Relaxed structures: In0.1875Al0.125Ga0.6875As0.625P0.375/GaAs on GaAs(001)

Each layer is strained to the substrate's lattice, and an alloy is one quasirandom cell.

Bulk In0.1875Al0.125Ga0.6875As0.625P0.375, strained in its (001) plane (2 Al, 10 As, 11 Ga, 3 In and 6 P atoms), relaxed in r2SCAN+rVV10:
32
Lattice="7.9917 0 0 0 7.9917 0 0 0 11.3081" pbc="T T T"
In 3.954 4.018 0.618
Ga 0.039 4.074 0.66
Ga 4.008 7.941 0.651
Ga 7.968 7.914 0.695
P 5.98 7.889 1.996
As 6.075 4.092 2.085
As 2.001 7.968 2.109
As 1.915 4.005 2.196
In 6.004 1.926 3.506
Ga 6.001 6.063 3.502
Ga 1.979 1.979 3.563
Ga 1.993 6.003 3.556
As 3.997 5.999 4.933
As 3.916 1.997 5.049
As 0.003 6.022 4.952
As 0.073 1.99 5.071
Al 4.02 4.041 6.406
Ga 7.979 4.044 6.416
Ga 0.073 7.963 6.417
Ga 3.923 7.951 6.403
P 5.993 4.111 7.733
As 6.001 7.902 7.704
As 2.01 4.014 7.837
P 1.991 7.97 7.807
Al 2.02 1.928 9.183
In 5.974 2.031 9.169
Ga 6.012 5.986 9.195
Ga 1.987 6.057 9.207
P 3.993 6.087 10.482
P 3.904 1.878 10.59
P 0.011 6.005 10.565
As 0.088 1.989 10.675

A superlattice of the two layers (2 Al, 41 As, 41 Ga, 5 In and 7 P atoms), relaxed in r2SCAN:
96
Lattice="7.9917 0 0 0 7.9917 0 0 0 33.9159" pbc="T T T"
Ga 0.012 4.009 0.667
In 3.983 4.003 0.659
Ga 4.019 7.97 0.696
Ga 7.967 7.974 0.705
P 5.992 7.9 2.024
As 1.997 0.013 2.12
As 6.086 4.086 2.131
As 1.908 3.98 2.185
In 6.004 1.923 3.542
Ga 1.985 6.002 3.529
Ga 6.014 6.069 3.521
Ga 1.981 1.989 3.593
As 3.989 5.999 4.919
As 0.016 6.022 4.957
As 0.076 1.99 5.091
As 3.915 1.999 5.07
Al 4.018 4.049 6.404
Ga 7.982 4.047 6.419
Ga 3.922 7.944 6.401
Ga 0.08 7.959 6.424
P 5.992 4.114 7.724
As 6.001 7.899 7.699
As 2.013 4.014 7.833
P 1.996 7.969 7.806
Al 2.023 1.928 9.173
In 5.975 2.033 9.158
Ga 6.009 5.983 9.184
Ga 1.99 6.056 9.195
P 0.013 6.002 10.542
P 3.993 6.083 10.466
P 3.903 1.881 10.578
As 0.092 1.989 10.661
In 3.942 4.02 11.914
Ga 0.048 4.08 11.947
Ga 4.009 7.937 11.933
Ga 7.967 7.906 11.976
P 5.979 7.881 13.272
As 6.077 4.097 13.351
As 2.001 7.953 13.384
As 1.909 4.017 13.501
In 6.01 1.932 14.756
Ga 1.972 1.96 14.821
Ga 5.997 6.054 14.775
Ga 1.989 6.019 14.872
As 4.015 6.007 16.229
As 7.967 6.028 16.248
As 0.071 1.969 16.32
As 3.917 1.989 16.277
Ga 0 4.014 17.652
Ga 3.991 4.008 17.651
Ga 0.008 7.976 17.711
Ga 3.984 7.983 17.671
As 5.983 0.003 19.082
As 1.996 4.016 19.07
As 5.991 3.994 19.061
As 2.005 7.974 19.103
Ga 1.998 2.006 20.474
Ga 5.991 2.002 20.483
Ga 2 5.988 20.506
Ga 5.989 5.991 20.479
As 0 2.001 21.887
As 3.993 2.002 21.888
As 4.001 5.991 21.899
As 7.984 5.992 21.895
Ga 3.996 0.002 23.297
Ga 7.99 0.002 23.298
Ga 3.996 3.994 23.298
Ga 7.989 3.995 23.3
As 1.998 0 24.705
As 5.992 0.001 24.708
As 2 3.996 24.7
As 5.99 3.995 24.702
Ga 2.001 2.002 26.108
Ga 5.99 2.003 26.109
Ga 2.001 5.99 26.109
Ga 5.989 5.989 26.111
As 3.996 2.003 27.521
As 7.991 2.011 27.504
As 0 5.981 27.509
As 3.994 5.989 27.527
Ga 3.998 0.003 28.925
Ga 7.989 0.002 28.881
Ga 0.001 3.993 28.936
Ga 3.993 3.992 28.944
As 1.973 0.009 30.296
As 6.018 0 30.306
As 1.994 3.985 30.359
As 5.997 3.995 30.352
Ga 6.017 1.977 31.738
Ga 1.979 6.023 31.712
Ga 6.016 6.013 31.736
Ga 1.976 1.965 31.756
As 4.006 1.889 33.107
As 3.985 6.091 33.076
As 7.983 1.986 33.2
As 0.016 6.003 33.167
